Relaxed crystal structures

SrPt3O6 (Cmmm), relaxed in r2SCAN:
{"group": "Cmmm", "cell": {"a": 7.333, "b": 10.385, "c": 3.245}, "sites": [["Sr", "2b", 0.5, 0, 0], ["Pt", "2a", 0, 0, 0], ["Pt", "4f", 0.25, 0.25, 0.5], ["O", "8p", 0.2008, 0.1321, 0], ["O", "4j", 0, 0.3278, 0.5]]}

SrRh2O4 (Pnma), relaxed in r2SCAN:
{"group": "Pnma", "cell": {"a": 9.257, "b": 3.168, "c": 10.966}, "sites": [["Sr", "4c", 0.7631, 0.25, 0.6613], ["Rh", "4c", 0.413, 0.25, 0.0985], ["Rh", "4c", 0.4443, 0.25, 0.6132], ["O", "4c", 0.1942, 0.25, 0.1581], ["O", "4c", 0.115, 0.25, 0.4788], ["O", "4c", 0.5343, 0.25, 0.7893], ["O", "4c", 0.42, 0.25, 0.4273]]}

SrPt2O5 (P42/mnm), relaxed in r2SCAN:
{"group": "P4_2/mnm", "cell": {"a": 11.218, "c": 3.175}, "sites": [["Sr", "4f", 0.1389, 0.1389, 0], ["Pt", "8i", 0.9221, 0.3079, 0], ["O", "8i", 0.2919, 0.4773, 0], ["O", "8i", 0.0932, 0.3682, 0], ["O", "4g", 0.2449, 0.7551, 0]]}

SrAu2O4 (I41/a), relaxed in r2SCAN:
{"group": "I4_1/a", "origin": 2, "cell": {"a": 6.213, "c": 10.188}, "sites": [["Sr", "4b", 0, 0.25, 0.625], ["Au", "8c", 0, 0, 0], ["O", "16f", 0.2808, 0.099, 0.0768]]}

SrW2O7 (P-1), relaxed in r2SCAN:
{"group": "P-1", "cell": {"a": 5.312, "b": 5.371, "c": 19.919, "alpha": 86.16, "beta": 94.04, "gamma": 89.87}, "sites": [["Sr", "2i", 0.77, 0.4812, 0.0757], ["Sr", "2i", 0.8112, 0.9435, 0.2274], ["W", "2i", 0.2707, 0.9806, 0.078], ["W", "2i", 0.3095, 0.4429, 0.2246], ["W", "2i", 0.1168, 0.1315, 0.4267], ["W", "2i", 0.6256, 0.636, 0.4246], ["O", "2i", 0.4, 0.7591, 0.0271], ["O", "2i", 0.1144, 0.2273, 0.0271], ["O", "2i", 0.5232, 0.1177, 0.1268], ["O", "2i", 0.045, 0.8181, 0.1268], ["O", "2i", 0.5342, 0.6158, 0.1768], ["O", "2i", 0.0607, 0.2947, 0.1761], ["O", "2i", 0.4833, 0.2136, 0.2765], ["O", "2i", 0.1611, 0.6448, 0.2764], ["O", "2i", 0.0367, 0.1348, 0.3431], ["O", "2i", 0.6455, 0.6847, 0.3409], ["O", "2i", 0.8576, 0.8871, 0.4572], ["O", "2i", 0.363, 0.388, 0.4432], ["O", "2i", 0.8625, 0.3875, 0.4434], ["O", "2i", 0.3591, 0.8824, 0.4363]]}

SrW2O7 (P-1), relaxed in r2SCAN:
{"group": "P-1", "cell": {"a": 5.293, "b": 5.502, "c": 19.312, "alpha": 90, "beta": 86.62, "gamma": 93.71}, "sites": [["Sr", "2i", 0.7324, 0.5036, 0.0793], ["Sr", "2i", 0.7033, -0.0072, 0.2327], ["W", "2i", 0.2362, -0.0017, 0.0743], ["W", "2i", 0.1995, 0.4678, 0.2427], ["W", "2i", 0.71, 0.2767, 0.4003], ["W", "2i", 0.2105, 0.7809, 0.4108], ["O", "2i", 0.3789, 0.7591, 0.0263], ["O", "2i", 0.1074, 0.2327, 0.0254], ["O", "2i", 0.4764, 0.1305, 0.1252], ["O", "2i", 0.9859, 0.8675, 0.1307], ["O", "2i", 0.449, 0.6218, 0.1902], ["O", "2i", 0.9631, 0.384, 0.1833], ["O", "2i", 0.3306, 0.2032, 0.2679], ["O", "2i", 0.1735, 0.7137, 0.3101], ["O", "2i", 0.8641, 0.3193, 0.3152], ["O", "2i", 0.9648, 0.5404, 0.4291], ["O", "2i", 0.0269, 0.0339, 0.4135], ["O", "2i", 0.4668, 0.4796, 0.3979], ["O", "2i", 0.5336, 0.9832, 0.3802], ["O", "2i", 0.3211, 0.7879, 0.4996]]}

SrMo2O7 (P-1), relaxed in r2SCAN:
{"group": "P-1", "cell": {"a": 5.316, "b": 5.512, "c": 19.233, "alpha": 90.55, "beta": 86.93, "gamma": 92.84}, "sites": [["Sr", "2i", 0.7346, 0.5062, 0.0792], ["Sr", "2i", 0.7087, 0.9956, 0.2346], ["Mo", "2i", 0.2387, 1.0014, 0.0756], ["Mo", "2i", 0.2065, 0.4799, 0.2412], ["Mo", "2i", 0.6828, 0.2615, 0.3994], ["Mo", "2i", 0.1861, 0.7735, 0.414], ["O", "2i", 0.3756, 0.7604, 0.0271], ["O", "2i", 0.1122, 0.2344, 0.0267], ["O", "2i", 0.4788, 0.1331, 0.1257], ["O", "2i", 0.9893, 0.8764, 0.1309], ["O", "2i", 0.4517, 0.6287, 0.1892], ["O", "2i", 0.9599, 0.3978, 0.1859], ["O", "2i", 0.3285, 0.2149, 0.268], ["O", "2i", 0.1585, 0.7152, 0.3092], ["O", "2i", 0.8494, 0.3153, 0.319], ["O", "2i", 0.9429, 0.5553, 0.4308], ["O", "2i", 0.0268, 0.0386, 0.4148], ["O", "2i", 0.443, 0.4645, 0.3991], ["O", "2i", 0.5301, 0.9738, 0.3781], ["O", "2i", 0.3226, 0.7878, 0.4991]]}

SrMo2O7 (P-1), relaxed in r2SCAN:
{"group": "P-1", "cell": {"a": 5.365, "b": 5.464, "c": 38.504, "alpha": 90.63, "beta": 88.57, "gamma": 91.27}, "sites": [["Sr", "2i", 0.7431, 0.5028, 0.0389], ["Sr", "2i", 0.7288, 0.0086, 0.1166], ["Sr", "2i", 0.2148, 0.0178, 0.1951], ["Sr", "2i", 0.2077, 0.505, 0.2726], ["Mo", "2i", 0.2431, 0.0029, 0.0385], ["Mo", "2i", 0.2292, 0.5091, 0.1171], ["Mo", "2i", 0.7194, 0.5155, 0.1935], ["Mo", "2i", 0.7033, 0.9951, 0.2758], ["Mo", "2i", 0.1845, 0.7679, 0.3553], ["Mo", "2i", 0.6877, 0.2783, 0.363], ["Mo", "2i", 0.8288, 0.2597, 0.4567], ["Mo", "2i", 0.3292, 0.7442, 0.4491], ["O", "2i", 0.3854, 0.7666, 0.0135], ["O", "2i", 0.1099, 0.2355, 0.0135], ["O", "2i", 0.4761, 0.1431, 0.0643], ["O", "2i", 1.0009, 0.8664, 0.0642], ["O", "2i", 0.0873, 0.745, 0.1421], ["O", "2i", 0.3617, 0.278, 0.1424], ["O", "2i", 0.9959, 0.3685, 0.0914], ["O", "2i", 0.4721, 0.6448, 0.0913], ["O", "2i", 0.8536, 0.2716, 0.169], ["O", "2i", 0.5851, 0.7514, 0.1692], ["O", "2i", 0.9612, 0.6458, 0.2184], ["O", "2i", 0.4779, 0.3916, 0.2206], ["O", "2i", 0.9411, 0.1425, 0.2503], ["O", "2i", 0.4514, 0.9151, 0.2486], ["O", "2i", 0.827, 0.726, 0.2896], ["O", "2i", 0.6471, 0.2271, 0.3099], ["O", "2i", 0.3415, 0.8195, 0.3153], ["O", "2i", 0.4466, 0.0689, 0.3707], ["O", "2i", 0.531, 0.552, 0.3634], ["O", "2i", 0.9445, 0.979, 0.3546], ["O", "2i", 0.0312, 0.4833, 0.3456], ["O", "2i", 0.8259, 0.2888, 0.4057], ["O", "2i", 0.191, 0.7358, 0.4062], ["O", "2i", 0.5659, 0.9628, 0.4434], ["O", "2i", 0.4901, 0.4724, 0.4482], ["O", "2i", 0.0646, 0.0499, 0.4574], ["O", "2i", 0.9894, 0.5371, 0.4625], ["O", "2i", 0.6846, 0.2232, 0.4999]]}

SrMo2O7 (R-3m), relaxed in r2SCAN:
{"group": "R-3m", "cell": {"a": 6.405, "c": 23.164}, "sites": [["Sr", "3a", 0, 0, 0], ["Mo", "6c", 0, 0, 0.4188], ["O", "3b", 0, 0, 0.5], ["O", "18h", 0.1471, 0.8529, 0.6064]]}
